Relaxed crystal structures

LaIr2B2 (I4/mmm), relaxed in PBE:
{"group": "I4/mmm", "cell": {"a": 3.9, "c": 10.334}, "sites": [["La", "2a", 0, 0, 0], ["Ir", "4d", 0, 0.5, 0.25], ["B", "4e", 0, 0, 0.3389]]}

La2Ir3Si (R-3m), relaxed in r2SCAN:
{"group": "R-3m", "cell": {"a": 5.688, "c": 12.014}, "sites": [["La", "6c", 0, 0, 0.373], ["Si", "3a", 0, 0, 0], ["Ir", "9d", 0.5, 0, 0.5]]}

LaIr2Ga2 (I4/mmm), relaxed in PBE:
{"group": "I4/mmm", "cell": {"a": 4.324, "c": 10.238}, "sites": [["La", "2a", 0, 0, 0], ["Ir", "4d", 0, 0.5, 0.25], ["Ga", "4e", 0, 0, 0.3719]]}

La2Ir2GeAs (Imm2), relaxed in r2SCAN:
{"group": "Imm2", "cell": {"a": 4.241, "b": 4.315, "c": 14.689}, "sites": [["La", "2a", 0, 0, 0], ["La", "2b", 0, 0.5, 0.2446], ["Ir", "2a", 0, 0, 0.5843], ["Ir", "2b", 0, 0.5, 0.8352], ["Ge", "2a", 0, 0, 0.4181], ["As", "2b", 0, 0.5, 0.667]]}

LaIrGe (P-6m2), relaxed in PBE:
{"group": "P-6m2", "cell": {"a": 4.318, "c": 4.22}, "sites": [["La", "1a", 0, 0, 0], ["Ir", "1d", "1/3", "2/3", 0.5], ["Ge", "1f", "2/3", "1/3", 0.5]]}
